Relaxed point defects in SrZnPF (P4/nmm)

Each is one defect in a periodic cell, named by the atoms that it adds and removes. Nearby atoms may have rearranged, and its site needn't be the most stable one. Unless it was free, the lattice is the bulk crystal's, which may come from another functional.

P in place of one Sr atom (F16P17Sr15Zn16, charge +1), loosely relaxed in r2SCAN+rVV10:
64
Lattice="-7.9956 -7.9956 0 7.9956 -7.9956 0 0 -7.9956 8.9472" pbc="T T T"
F -2.981 -12.98 0.03
F -1.023 -7.018 -0.001
F -3.011 -4.986 0.037
Sr 0.999 -10.879 1.328
Sr -3.025 -10.982 1.408
Sr 5.028 -10.98 1.41
Sr -3.057 -7.037 1.396
Sr 1.002 -6.982 1.391
Sr 5.062 -7.034 1.393
Sr 1 -2.916 1.391
P 1.008 -14.016 2.271
P -1.019 -17.031 3
P -0.777 -13.051 2.973
P -4.963 -13.021 2.994
P 2.785 -13.04 2.976
P -4.97 -9.039 2.996
P -0.99 -9.042 2.981
P 2.998 -9.04 2.98
P -1.026 -5.025 2.995
Zn 1.003 -17.016 4.358
Zn -2.988 -9.058 4.41
Zn 4.993 -9.054 4.414
Zn 1.003 -8.987 4.416
Zn -0.986 -7.05 4.436
Zn 2.984 -7.049 4.434
Zn -0.995 -18.983 4.464
Zn -0.97 -15.132 4.488
Zn 2.964 -15.135 4.481
Zn -5.002 -10.991 4.466
Zn -0.929 -10.983 4.459
Zn 2.929 -10.975 4.465
Zn 1.002 -4.995 4.467
Zn -3.175 -13.036 4.584
Zn 5.177 -13.033 4.58
Zn 1 -12.984 4.795
P 0.999 -18.975 5.893
P -2.964 -15.016 5.861
P 4.96 -15.017 5.854
P -2.921 -11.06 5.87
P 4.921 -11.057 5.869
P 1 -7 5.866
P 1.001 -15.023 5.951
P 0.997 -10.965 5.96
Sr -1.018 -17.002 7.499
Sr 3.022 -17.004 7.5
Sr -0.963 -21.007 7.553
Sr -5.033 -16.951 7.574
Sr -5.026 -13.015 7.562
Sr -1.026 -13.003 7.573
Sr 3.029 -13.004 7.57
Sr -0.959 -8.954 7.572
F -4.875 -14.971 8.844
F 6.881 -14.969 8.838
F 1.002 -9.109 8.834
F 0.997 -20.819 8.862
F -1.033 -18.971 8.94
F 3.034 -18.972 8.943
F -2.988 -17.02 8.917
F 4.993 -17.019 8.917
F 1.003 -16.942 8.866
F 3.026 -15.013 8.944
F 1.002 -12.982 8.944
F -1.016 -11.007 8.942
F 3.017 -11.009 8.942

P in place of one Sr atom (F16P17Sr15Zn16, charge -1), relaxed in r2SCAN+rVV10:
64
Lattice="-7.9956 -7.9956 0 7.9956 -7.9956 0 0 -7.9956 8.9472" pbc="T T T"
F -1.016 -10.976 0.006
F -2.973 -9.004 0.014
F 1.013 -9.009 0.002
F -1.013 -7 0.032
F -2.974 -4.995 0.013
F 1.014 -4.99 0.001
F -1.015 -3.026 0.004
Sr 5.022 -7.001 1.301
Sr 1.011 -11.074 1.394
Sr -3.004 -10.99 1.426
Sr 4.99 -11.005 1.424
Sr -3.089 -7 1.44
Sr 1.002 -7 1.42
Sr 1.011 -2.925 1.395
P -0.068 -14.999 2.241
P -1 -16.938 2.995
P -0.991 -13.059 3.001
P -4.981 -13.004 2.974
P 3.004 -12.945 3.004
P -0.983 -9.055 3.031
P -4.99 -9.047 2.999
P 3.013 -8.991 2.976
P -0.984 -4.942 3.029
Zn 2.946 -14.994 4.337
Zn 1.043 -17.008 4.437
Zn -6.951 -12.998 4.436
Zn -2.999 -13.033 4.429
Zn 4.979 -12.97 4.435
Zn -4.95 -11.012 4.44
Zn 3.049 -10.977 4.446
Zn -3.019 -9.02 4.434
Zn 1.047 -8.992 4.437
Zn 4.997 -8.961 4.43
Zn 3.005 -6.997 4.419
Zn 1.044 -12.97 4.451
Zn -1.011 -6.997 4.482
Zn -0.921 -19.031 4.6
Zn -0.92 -10.943 4.606
Zn -0.949 -14.989 4.657
P 4.941 -14.995 5.831
P 1.077 -19.002 5.93
P -2.988 -14.996 5.903
P 1.032 -14.997 5.937
P -2.946 -11.06 5.9
P 1.079 -10.983 5.934
P 5.049 -10.937 5.905
P 1.017 -6.999 5.863
Sr -0.973 -20.969 7.496
Sr -0.989 -16.992 7.546
Sr 3.011 -17.008 7.497
Sr -0.99 -13.001 7.545
Sr 3.013 -12.984 7.498
Sr -0.976 -9.022 7.497
Sr -5.026 -16.954 7.577
Sr -5.028 -13.037 7.577
F 6.665 -14.995 8.522
F 0.969 -20.883 8.832
F 0.969 -9.109 8.831
F -3.015 -20.931 8.918
F 3.019 -18.987 8.935
F 4.978 -17.056 8.915
F -4.862 -14.996 8.851
F 2.975 -14.996 8.893
F 3.02 -11.004 8.935

P in place of one Sr atom (F16P17Sr15Zn16, charge -3), loosely relaxed in r2SCAN+rVV10:
64
Lattice="-7.9956 -7.9956 0 7.9956 -7.9956 0 0 -7.9956 8.9472" pbc="T T T"
F -1.079 -6.985 0.075
F -3.046 -4.973 0.073
F 0.976 -4.929 0.074
F -1.039 -2.96 0.076
Sr -2.895 -11.113 1.236
Sr 0.999 -11.064 1.389
Sr 0.97 -6.982 1.428
Sr 5.049 -7.012 1.388
Sr 4.943 -10.955 1.457
Sr -3.204 -7.044 1.489
Sr 1.036 -2.812 1.483
P 2.029 -15.981 2.68
P -4.513 -9.522 2.885
P -4.994 -13.06 2.993
P -1.041 -12.973 2.993
P -0.927 -9.007 2.991
P 2.952 -8.951 2.984
P -1.045 -4.972 3.001
P -1.239 -17.002 3.069
P 2.978 -12.76 3.069
Zn -1.085 -14.947 4.428
Zn 0.934 -12.921 4.422
Zn 0.995 -8.969 4.419
Zn -1.044 -6.99 4.408
Zn 2.97 -6.995 4.405
Zn 0.977 -4.961 4.389
Zn 0.783 -16.809 4.465
Zn 2.82 -14.772 4.505
Zn -3.009 -12.981 4.452
Zn 4.947 -12.929 4.455
Zn -4.964 -11.1 4.513
Zn -1.027 -10.996 4.452
Zn 6.917 -10.964 4.468
Zn 2.987 -10.878 4.479
Zn -2.91 -9.054 4.494
Zn 4.881 -8.993 4.492
P 1.008 -18.865 5.798
P 4.867 -15.026 5.795
P -3.052 -14.973 5.909
P 0.966 -10.949 5.903
P 0.95 -6.945 5.854
P 0.847 -14.856 6.022
P -2.966 -11.039 5.997
P 4.98 -10.998 5.995
Sr -0.965 -21.034 7.453
Sr -5.025 -16.974 7.508
Sr 2.965 -16.971 7.459
Sr -1.019 -16.924 7.494
Sr -5.02 -12.998 7.523
Sr 2.918 -12.982 7.494
Sr -1 -8.983 7.523
Sr -1.049 -12.954 7.629
F -4.839 -14.989 8.728
F 0.987 -9.158 8.739
F 0.988 -20.847 8.768
F -0.94 -18.975 8.816
F 6.834 -14.993 8.766
F 4.972 -13.065 8.813
F 2.988 -18.944 8.912
F -2.974 -17.013 8.888
F 0.984 -16.974 8.925
F 4.938 -16.997 8.905
F 2.966 -14.988 8.927
F 3.006 -11.028 8.889

P in place of one Sr atom (F16P17Sr15Zn16, charge -2, atomic moments summing to 0.6 μB), loosely relaxed in r2SCAN+rVV10:
64
Lattice="-7.9956 -7.9956 0 7.9956 -7.9956 0 0 -7.9956 8.9472" pbc="T T T"
F 0.977 -4.954 0.045
F -1.062 -6.982 0.06
F -3.035 -4.966 0.057
F -1.043 -2.97 0.053
Sr -2.906 -11.11 1.238
Sr 0.994 -11.074 1.388
Sr -3.137 -7.018 1.436
Sr 0.978 -6.985 1.425
Sr 5.068 -7.001 1.386
Sr 1.015 -2.882 1.42
Sr 4.957 -10.962 1.452
P 1.933 -15.928 2.639
P -4.607 -9.443 2.82
P -4.991 -13.028 2.991
P -1.038 -12.971 2.997
P -0.982 -9.01 2.989
P 2.976 -8.962 2.994
P -1.04 -4.971 2.997
P -1.138 -16.982 3.059
P 2.978 -12.834 3.055
Zn -1.077 -14.929 4.448
Zn 0.929 -12.915 4.425
Zn 4.954 -12.938 4.448
Zn 0.98 -8.975 4.422
Zn -1.061 -6.991 4.41
Zn 2.973 -6.984 4.423
Zn 0.976 -4.961 4.383
Zn 2.781 -14.786 4.544
Zn -3.008 -12.977 4.452
Zn -4.956 -11.071 4.514
Zn -1.04 -10.994 4.458
Zn 6.939 -10.963 4.465
Zn 2.988 -10.91 4.484
Zn -2.972 -9.06 4.495
Zn 4.925 -8.987 4.501
Zn 0.811 -16.799 4.564
P 1.023 -18.871 5.815
P 4.849 -15.033 5.795
P 0.942 -6.948 5.844
P -3.048 -14.974 5.91
P 0.968 -10.949 5.898
P 0.839 -14.852 6.048
P -2.982 -11.027 5.992
P 4.988 -10.993 5.973
Sr -0.963 -21.032 7.456
Sr -5.024 -16.972 7.514
Sr 2.973 -16.975 7.504
Sr -1.016 -16.936 7.505
Sr -5.025 -13.005 7.537
Sr 2.935 -12.99 7.49
Sr -0.998 -8.977 7.525
Sr -1.051 -12.954 7.602
F 0.988 -9.161 8.743
F 0.984 -20.846 8.769
F -0.949 -18.981 8.824
F -4.841 -14.993 8.754
F 6.84 -14.989 8.761
F 4.978 -13.059 8.814
F 2.995 -18.953 8.932
F -2.973 -17.014 8.888
F 0.983 -16.981 8.941
F 4.954 -16.997 8.925
F 2.978 -14.985 8.942
F 3.008 -11.037 8.873

Sr in place of one F atom (F15P16Sr17Zn16, charge +3), loosely relaxed in r2SCAN+rVV10:
64
Lattice="-7.9956 -7.9956 0 7.9956 -7.9956 0 0 -7.9956 8.9472" pbc="T T T"
F -1.016 -14.991 0.044
F -1.009 -6.996 0.034
Sr -3.04 -10.973 1.387
Sr 1.005 -11.018 1.382
Sr 4.957 -11.019 1.386
Sr 1.038 -6.995 1.417
Sr 4.928 -6.996 1.418
Sr 1.006 -2.978 1.381
Sr 0.579 -14.99 1.834
Sr -2.622 -6.991 1.808
P 2.984 -13.081 2.931
P -5.011 -8.907 2.93
P -5.012 -12.964 3.021
P 2.984 -9.026 3.025
P -1.084 -17.016 3.06
P -1.085 -12.966 3.057
P -0.937 -9.014 3.056
P -0.937 -4.978 3.052
Zn 0.971 -16.965 4.448
Zn 0.969 -13.02 4.445
Zn 5.008 -13.033 4.436
Zn 2.984 -11.1 4.371
Zn -5.014 -10.891 4.364
Zn -2.99 -8.958 4.436
Zn 2.979 -6.996 4.448
Zn 2.99 -14.992 4.481
Zn -6.978 -12.969 4.464
Zn -3.045 -12.959 4.459
Zn -1.01 -10.99 4.474
Zn 6.989 -10.999 4.475
Zn 1.018 -9.019 4.466
Zn 4.952 -9.028 4.464
Zn -1.114 -14.99 4.581
Zn -0.914 -6.993 4.577
P 0.968 -18.918 5.875
P 0.96 -14.991 5.896
P 5.012 -14.993 5.904
P 0.964 -11.068 5.873
P 5.009 -11.079 5.867
P -2.989 -10.911 5.865
P -3.113 -14.99 5.989
P 1.084 -6.996 6.001
Sr -5.005 -12.581 7.1
Sr 2.994 -9.399 7.106
Sr -1.037 -16.968 7.541
Sr 2.986 -16.934 7.509
Sr 2.987 -13.051 7.509
Sr -1.037 -13.017 7.541
Sr -0.989 -21.011 7.55
Sr -0.99 -8.973 7.552
F 1.247 -21.25 8.941
F -1.02 -18.985 8.941
F 2.984 -18.982 8.891
F 0.979 -16.997 8.934
F 4.988 -16.998 8.94
F -6.751 -16.732 8.945
F -3.298 -16.709 8.936
Sr -5.047 -14.995 8.913
F 2.983 -14.993 8.939
F -3.301 -13.276 8.93
F 0.979 -12.989 8.932
F 4.989 -12.987 8.938
F -1.02 -11.001 8.94
F 2.984 -11.003 8.89

Sr in place of one P atom (F16P15Sr17Zn16, charge +1), loosely relaxed in r2SCAN+rVV10:
64
Lattice="-7.9956 -7.9956 0 7.9956 -7.9956 0 0 -7.9956 8.9472" pbc="T T T"
F -2.937 -12.972 0.028
F -4.977 -10.973 0.01
F -1.025 -11.016 0.01
F 3.02 -11.015 0.005
F -3.063 -9.017 0.03
F 5.059 -9.012 0.029
F -3.06 -4.977 0.023
F -1.022 -2.978 0.007
Sr 1 -10.983 1.376
Sr -3.024 -6.994 1.405
Sr 5.021 -6.994 1.414
Sr 0.998 -3.009 1.379
Sr 0.999 -14.988 1.456
Sr -3.001 -10.996 1.505
Sr 4.995 -10.995 1.5
Sr 0.994 -6.995 1.612
P -0.99 -16.972 3.001
P -5.015 -13.004 2.987
P -0.986 -13.018 3.017
P 2.998 -13.016 3.01
P -5.01 -8.956 3.023
P -0.98 -8.986 2.993
P 2.981 -8.981 2.99
P -0.976 -5.01 2.988
Zn -2.975 -16.915 4.401
Zn -2.979 -13.068 4.404
Zn 4.984 -13.065 4.406
Zn -6.993 -12.966 4.444
Zn -5.036 -10.971 4.394
Zn -0.964 -11.013 4.403
Zn 2.965 -11.012 4.398
Zn 7.031 -10.975 4.394
Zn 1.002 -9.02 4.45
Zn -3.018 -8.917 4.409
Zn 0.991 -16.875 4.461
Zn -5.009 -14.99 4.497
Zn 1.008 -13.107 4.46
Zn -0.985 -6.995 4.495
Zn -0.844 -14.999 4.738
Zn 2.843 -14.976 4.747
P -3.001 -10.996 5.791
P 4.999 -10.991 5.792
P 0.998 -18.896 5.907
P -3.078 -14.992 5.92
P 5.084 -14.989 5.922
P 1 -11.084 5.908
P 1.002 -6.994 5.888
Sr 0.993 -14.996 7.283
Sr -1.274 -17.19 7.441
Sr 3.277 -17.189 7.437
Sr -1.269 -12.795 7.44
Sr 3.272 -12.794 7.437
Sr -0.953 -21.02 7.497
Sr -5.042 -16.96 7.493
Sr -5.042 -13.023 7.493
Sr -0.953 -8.962 7.499
F 1.002 -16.909 8.718
F -0.955 -14.994 8.742
F 2.955 -14.992 8.731
F 0.999 -13.08 8.714
F -0.981 -22.985 8.937
F 1.002 -20.983 8.934
F -5.016 -14.991 8.932
F 1.003 -8.998 8.937

Sr in place of one P atom (F16P15Sr17Zn16, charge +3), loosely relaxed in r2SCAN+rVV10:
64
Lattice="-7.9956 -7.9956 0 7.9956 -7.9956 0 0 -7.9956 8.9472" pbc="T T T"
F -2.942 -12.972 0.054
F -1.025 -11.046 0.051
F 3.023 -11.05 0.06
F -4.972 -10.935 0.059
F -3.049 -9.024 0.055
F 5.054 -9.013 0.055
F -3.049 -4.966 0.056
F -1.026 -2.944 0.052
Sr 0.997 -14.991 1.391
Sr 0.997 -10.997 1.398
Sr -2.992 -6.995 1.385
Sr 5.001 -6.994 1.401
Sr 0.997 -2.995 1.397
Sr -2.996 -10.995 1.536
Sr 5 -10.991 1.536
Sr 0.991 -6.995 1.592
P -0.975 -16.972 3.002
P -5.009 -13.008 3.012
P -0.976 -13.011 3
P 2.972 -13.018 3.001
P -5.024 -8.97 3.003
P -0.985 -8.98 3.014
P 2.985 -8.979 3.01
P -0.987 -5.011 3.015
Zn -0.961 -18.979 4.436
Zn -2.989 -16.948 4.42
Zn 0.996 -16.912 4.42
Zn -0.92 -14.991 4.412
Zn 2.922 -14.99 4.402
Zn 0.994 -13.07 4.418
Zn -2.986 -13.038 4.424
Zn 4.987 -13.038 4.426
Zn -5.038 -10.985 4.433
Zn -0.959 -11.004 4.433
Zn 2.955 -11.003 4.432
Zn -3.006 -8.952 4.421
Zn -4.98 -14.991 4.474
Zn -6.994 -12.975 4.463
Zn 1.002 -9.01 4.464
Zn -1.019 -6.995 4.472
P -2.999 -10.994 5.808
P 4.995 -10.991 5.809
P 1.001 -18.884 5.922
P -2.883 -14.994 5.928
P 4.871 -14.994 5.929
P 1 -11.096 5.922
P 0.997 -6.994 5.912
Sr 1.009 -14.987 7.218
Sr -0.967 -21.018 7.515
Sr 3.258 -17.254 7.514
Sr -1.251 -17.239 7.507
Sr -5.025 -16.958 7.515
Sr -5.025 -13.022 7.515
Sr -1.249 -12.744 7.51
Sr 3.253 -12.73 7.516
Sr -0.969 -8.964 7.514
F 1.002 -16.892 8.681
F -0.893 -14.992 8.695
F 2.897 -14.993 8.698
F 1.002 -13.09 8.689
F 1.001 -20.981 8.922
F -4.987 -14.99 8.925
F 6.988 -14.991 8.925
F 1 -9.001 8.921

Sr in place of one P atom (F16P15Sr17Zn16, charge -1), loosely relaxed in r2SCAN+rVV10:
64
Lattice="-7.9956 -7.9956 0 7.9956 -7.9956 0 0 -7.9956 8.9472" pbc="T T T"
F -0.978 -14.98 0.019
F -2.971 -12.998 0.004
F -1.025 -11.029 0.007
F 3.017 -11.027 0.011
F -6.993 -8.965 0.013
F -3.045 -9.024 0.005
F 5.044 -9.019 0.004
F -5.017 -6.984 0.012
F -3.028 -4.995 0.009
Sr 0.996 -11.025 1.427
Sr -3.03 -7.013 1.425
Sr 5.023 -7.012 1.429
Sr 0.998 -2.987 1.408
Sr 1 -14.997 1.545
Sr -3.007 -11.021 1.495
Sr 5 -11.015 1.497
Sr 0.996 -7.012 1.627
P -1.007 -17.064 2.951
P -5.018 -13.043 2.987
P -0.979 -13.022 3.032
P 2.977 -13.034 3.049
P -4.988 -9.072 2.951
P -0.976 -8.983 2.982
P 2.98 -8.985 2.985
P -0.973 -5.045 2.985
Zn -0.943 -18.971 4.392
Zn -2.945 -16.925 4.37
Zn -2.96 -13.068 4.382
Zn 4.966 -13.072 4.386
Zn -5.052 -10.976 4.392
Zn -0.913 -11.014 4.388
Zn 2.913 -11.015 4.392
Zn -3.048 -8.927 4.367
Zn -4.999 -14.992 4.499
Zn -6.992 -12.942 4.462
Zn 1.002 -8.907 4.471
Zn -0.992 -6.995 4.496
Zn 1.005 -16.774 4.596
Zn -0.767 -14.938 4.808
Zn 2.758 -14.937 4.829
Zn 0.996 -13.104 4.918
P -2.993 -11.005 5.781
P 4.994 -11.004 5.782
P 0.999 -18.958 5.922
P -3.053 -15.002 5.91
P 5.058 -15.005 5.909
P 0.998 -10.796 5.92
P 1.002 -6.906 5.91
Sr 0.993 -15.074 7.331
Sr -1.257 -17.211 7.403
Sr 3.255 -17.205 7.405
Sr -1.195 -12.774 7.413
Sr 3.193 -12.777 7.413
Sr -0.964 -21.024 7.501
Sr -5.051 -16.931 7.498
Sr -5.032 -13.023 7.498
Sr -0.944 -8.932 7.502
F 0.995 -16.98 8.811
F -0.965 -15.018 8.764
F 2.957 -15.018 8.755
F 0.996 -13.09 8.759
F 1.002 -21 8.946
F -4.99 -18.96 8.938
F -1.012 -10.965 8.94

Sr in place of one P atom (F16P15Sr17Zn16, charge +2, atomic moments summing to 0.4 μB), loosely relaxed in r2SCAN+rVV10:
64
Lattice="-7.9956 -7.9956 0 7.9956 -7.9956 0 0 -7.9956 8.9472" pbc="T T T"
F -2.94 -12.971 0.04
F -4.975 -10.955 0.032
F -1.025 -11.031 0.03
F 3.021 -11.031 0.032
F -3.056 -9.019 0.042
F 5.056 -9.013 0.042
F -3.055 -4.971 0.042
F -1.024 -2.96 0.031
Sr 0.999 -14.99 1.423
Sr 0.998 -10.99 1.389
Sr -3.011 -6.995 1.4
Sr 5.008 -6.994 1.407
Sr 0.998 -3.001 1.39
Sr -2.999 -10.994 1.52
Sr 4.997 -10.992 1.52
Sr 0.995 -6.995 1.597
P -0.982 -16.965 3.015
P -5.014 -13.003 2.994
P -0.984 -13.017 3.014
P 2.983 -13.023 3.018
P -5.012 -8.962 3.02
P -0.978 -8.985 2.998
P 2.981 -8.985 2.997
P -0.978 -5.008 2.994
Zn -2.989 -16.937 4.415
Zn 0.998 -16.891 4.448
Zn 0.997 -13.092 4.449
Zn -2.99 -13.048 4.414
Zn 4.993 -13.049 4.415
Zn -5.036 -10.982 4.419
Zn -0.958 -11.007 4.422
Zn 2.956 -11.007 4.423
Zn 7.034 -10.983 4.42
Zn -3.003 -8.942 4.416
Zn 1.002 -4.978 4.45
Zn -4.989 -14.991 4.485
Zn 1.002 -9.013 4.454
Zn -1.006 -6.996 4.482
Zn -0.885 -14.99 4.571
Zn 2.887 -14.989 4.571
P -2.999 -10.996 5.805
P 4.996 -10.993 5.805
P 1 -18.892 5.916
P -2.994 -14.992 5.925
P 4.997 -14.992 5.925
P 0.999 -11.09 5.919
P 1 -6.994 5.896
Sr 1 -14.991 7.235
Sr -0.962 -21.021 7.505
Sr -1.265 -17.216 7.475
Sr 3.266 -17.219 7.476
Sr -5.033 -16.958 7.503
Sr -5.032 -13.024 7.503
Sr -1.263 -12.766 7.476
Sr 3.264 -12.763 7.476
Sr -0.962 -8.961 7.506
F 1 -16.897 8.689
F -0.924 -14.991 8.711
F 2.923 -14.991 8.705
F 1 -13.087 8.692
F 1.002 -20.982 8.928
F -5.001 -14.99 8.928
F 7.001 -14.99 8.932
F 1.001 -8.999 8.929

Zn in place of one F atom (F15P16Sr16Zn17, charge +1), loosely relaxed in r2SCAN+rVV10:
64
Lattice="-7.9956 -7.9956 0 7.9956 -7.9956 0 0 -7.9956 8.9472" pbc="T T T"
F -0.933 -14.992 0.043
F -1.004 -10.998 0.013
F 3.014 -10.9 0.037
F 5.01 -8.972 0.007
F -1.026 -6.997 0.004
F 2.998 -6.996 0.031
F 5.009 -5.019 0.008
F 3.014 -3.092 0.036
F -1.005 -2.995 0.011
Sr -3.09 -6.997 1.325
Sr 1.001 -10.991 1.421
Sr 0.981 -6.995 1.435
Sr 4.995 -6.996 1.444
Sr 1 -2.999 1.419
Sr -2.989 -11.02 1.458
Sr 5.008 -10.968 1.457
Sr 0.852 -14.99 1.758
P -5.004 -12.998 3.049
P 2.985 -13.008 2.996
P -5.011 -8.98 2.995
P -1.003 -8.988 2.998
P -1.004 -5.007 2.998
P -1.031 -16.998 3.066
P -1.032 -12.986 3.068
P 2.99 -8.99 3.051
Zn 4.993 -13.033 4.429
Zn -4.992 -10.954 4.436
Zn 3.004 -11.035 4.439
Zn -3.002 -8.959 4.426
Zn 0.991 -9.026 4.45
Zn -1.044 -6.999 4.439
Zn 0.991 -4.967 4.447
Zn 0.995 -16.995 4.477
Zn -4.987 -14.992 4.515
Zn 3 -14.992 4.48
Zn -3.013 -12.992 4.49
Zn 0.995 -12.988 4.478
Zn -0.984 -10.969 4.468
Zn 7.01 -11.019 4.468
Zn 4.983 -8.997 4.488
Zn -1.067 -14.993 4.56
P 1.007 -18.967 5.915
P 0.99 -14.992 5.914
P 4.989 -14.994 5.919
P 5.032 -11.054 5.883
P 1.007 -11.017 5.917
P -2.964 -10.935 5.882
P 0.96 -6.996 5.894
P -3.031 -14.993 5.988
Sr -4.848 -17.331 7.378
Sr -4.849 -12.652 7.38
Sr -1.008 -20.981 7.533
Sr -0.985 -16.996 7.537
Sr 3.007 -16.931 7.523
Sr 3.006 -13.053 7.522
Sr -0.985 -12.989 7.537
Sr -1.009 -9.002 7.53
Zn -6.047 -14.994 8.13
F 1.005 -20.976 8.933
F -3.021 -17.034 8.932
F 1.003 -16.98 8.945
F -3.02 -12.951 8.932
F 1.002 -13.003 8.945
F 1.005 -9.005 8.928

Zn in place of one P atom (F16P15Sr16Zn17, charge -2, atomic moments summing to 0.4 μB), relaxed in r2SCAN+rVV10:
64
Lattice="-7.9956 -7.9956 0 7.9956 -7.9956 0 0 -7.9956 8.9472" pbc="T T T"
F -0.983 -14.997 0.016
F 1.001 -13.013 0.011
F -6.993 -8.979 0.007
F 0.999 -9.026 0.022
F -5.015 -7.001 0.012
F -1.033 -6.995 0.011
F 3.029 -6.994 0.015
F 1 -4.968 0.005
Sr -3.008 -10.979 1.408
Sr 0.997 -11.01 1.443
Sr 5 -10.978 1.401
Sr -3.021 -6.98 1.446
Sr 0.998 -6.992 1.387
Sr 5.017 -6.981 1.448
Sr 0.997 -2.976 1.446
Sr 0.999 -14.984 1.52
P -1.042 -12.917 2.937
P 3.046 -12.919 2.937
P -1 -16.998 3.022
P -5.004 -12.983 3.005
P -5.001 -8.988 3.036
P -0.995 -8.965 3.006
P 2.992 -8.965 3.004
P -0.989 -4.989 3.005
Zn -2.986 -16.972 4.443
Zn -2.968 -13.007 4.42
Zn 4.976 -13.005 4.423
Zn -0.98 -11.002 4.439
Zn 2.974 -11.003 4.438
Zn -0.989 -18.992 4.474
Zn 0.995 -13.112 4.531
Zn -5.007 -10.994 4.475
Zn -3.008 -8.975 4.45
Zn 1 -8.993 4.465
Zn -0.982 -6.991 4.486
Zn 2.98 -6.991 4.484
Zn 1.001 -5.052 4.456
Zn 0.992 -17.009 4.634
Zn -0.929 -14.967 4.624
Zn 2.94 -14.942 4.612
P 0.999 -19.126 5.927
P -3.065 -14.983 5.9
P 5.068 -14.981 5.904
P -2.988 -10.995 5.902
P 0.998 -10.968 5.897
P 4.985 -10.995 5.899
P 1 -7.027 5.929
Zn 1.011 -15.044 6.027
Sr -0.99 -21.005 7.514
Sr -5.009 -16.984 7.497
Sr -0.998 -16.998 7.494
Sr 2.999 -16.998 7.493
Sr -5.005 -13.01 7.51
Sr -0.996 -12.999 7.48
Sr 2.999 -12.998 7.484
Sr -0.985 -8.988 7.5
F -1.003 -18.99 8.924
F 2.995 -18.993 8.922
F -3.015 -16.973 8.931
F 5.013 -16.971 8.927
F -2.993 -12.993 8.916
F 4.993 -12.99 8.921
F -0.987 -10.988 8.926
F 2.984 -10.983 8.929

One Zn vacancy (F32P32Sr32Zn31, charge -2), relaxed in r2SCAN+rVV10:
127
Lattice="7.9956 7.9956 -8.9472 7.9956 -7.9956 -8.9472 -7.9956 7.9956 -8.9472" pbc="T T T"
P 7.004 7.012 -23.806
Zn 7.043 5.045 -22.378
Zn 5.009 7.008 -22.376
P 5 5.005 -20.923
P 9.009 5.016 -20.937
P 4.961 8.995 -20.915
Sr 2.999 2.999 -19.316
Sr 7.003 3.004 -19.321
Sr 10.994 3.011 -19.336
Sr 2.999 7.008 -19.33
Sr 7.003 7.014 -19.334
Sr 2.999 10.983 -19.331
F 2.999 1 -17.905
F 6.986 1 -17.892
F 10.995 1 -17.896
F 0.997 2.996 -17.896
F 5 2.996 -17.896
F 8.999 2.997 -17.895
F 12.989 2.997 -17.895
F 2.999 5.011 -17.923
F 6.991 5 -17.895
F 1.003 6.998 -17.892
F 4.995 6.998 -17.892
F 2.999 8.995 -17.896
F 6.979 8.995 -17.867
F 1.002 10.993 -17.892
F 4.995 10.992 -17.892
F 2.999 12.98 -17.923
Sr 8.983 1 -16.459
Sr 13.006 1 -16.459
Sr 8.99 4.993 -16.472
Sr 1.013 8.995 -16.453
Sr 4.984 8.995 -16.453
Sr 1.03 1 -16.415
Sr 4.968 1 -16.415
Sr 1.021 4.99 -16.45
Sr 4.976 4.99 -16.45
Sr 1.021 13.001 -16.45
P 2.998 -1.056 -14.919
P 6.989 -0.984 -14.859
P 10.994 -0.999 -14.881
P -0.993 2.983 -14.859
P 6.989 2.983 -14.858
P 10.994 2.999 -14.881
P 2.998 3.056 -14.918
P -0.999 6.99 -14.865
P 2.999 7.031 -14.871
P 6.996 6.99 -14.865
P -0.999 11.001 -14.866
P 2.999 10.96 -14.871
Zn 2.998 -2.985 -13.489
Zn 2.998 4.986 -13.489
Zn 6.95 -2.951 -13.431
Zn 10.994 -2.988 -13.427
Zn 8.984 -0.989 -13.429
Zn 1.16 -0.834 -13.414
Zn 4.838 -0.835 -13.414
Zn -0.992 1 -13.376
Zn 6.989 0.999 -13.375
Zn 10.994 1 -13.424
Zn 1.159 2.835 -13.413
Zn 4.838 2.835 -13.414
Zn -2.987 2.988 -13.428
Zn 8.985 2.988 -13.428
Zn -0.953 4.95 -13.43
Zn 6.95 4.95 -13.43
Zn 10.994 4.988 -13.427
Zn -2.987 6.981 -13.409
Zn 1.008 6.981 -13.396
Zn 4.989 6.981 -13.396
Zn 8.984 6.981 -13.409
Zn -0.993 8.995 -13.439
Zn 2.998 8.996 -13.435
Zn 6.99 8.995 -13.438
Zn -2.986 11.01 -13.41
Zn 1.009 11.01 -13.396
P 4.985 -2.98 -11.99
P 8.993 -2.991 -11.976
P 9.032 0.999 -11.968
P -2.996 4.99 -11.975
P 1.013 4.98 -11.989
P 4.985 4.98 -11.989
P 8.993 4.99 -11.975
P -2.998 8.996 -11.977
P 0.996 8.996 -11.968
P 5.001 8.996 -11.968
P 0.921 1 -11.917
P 5.076 1 -11.917
Sr 6.99 -4.992 -10.374
Sr 2.999 -0.967 -10.431
Sr 6.99 -0.981 -10.387
Sr -0.993 2.981 -10.387
Sr 2.999 2.967 -10.431
Sr 6.99 2.981 -10.387
Sr -4.997 6.997 -10.368
Sr -0.992 6.992 -10.374
Sr 2.999 6.985 -10.388
Sr 6.99 6.992 -10.373
F 2.999 -2.986 -8.956
F 2.999 4.986 -8.957
F 7.008 -6.995 -8.944
F 7.002 -2.996 -8.948
F 1.004 -1.001 -8.945
F 4.993 -1.001 -8.945
F 2.999 1 -8.944
F 7.014 1 -8.919
F 1.004 3 -8.945
F 4.993 3 -8.945
F -1.004 4.995 -8.948
F 7.002 4.995 -8.948
F -6.999 7 -8.948
F -2.995 7 -8.948
F 1.004 6.999 -8.947
F 4.993 6.999 -8.947
Sr 5.003 -3.003 -7.524
Sr 0.998 0.999 -7.529
Sr 4.999 0.999 -7.528
Sr -3.019 5.005 -7.503
Sr 0.994 5.002 -7.525
Sr 5.003 5.002 -7.524
P 2.999 -1.002 -5.92
P -1 3.005 -5.918
P 2.999 3.001 -5.92
Zn 2.999 1 -4.485
Zn 0.989 3.014 -4.462
Zn -3.007 3.014 -4.449
P 0.999 1 -3.03
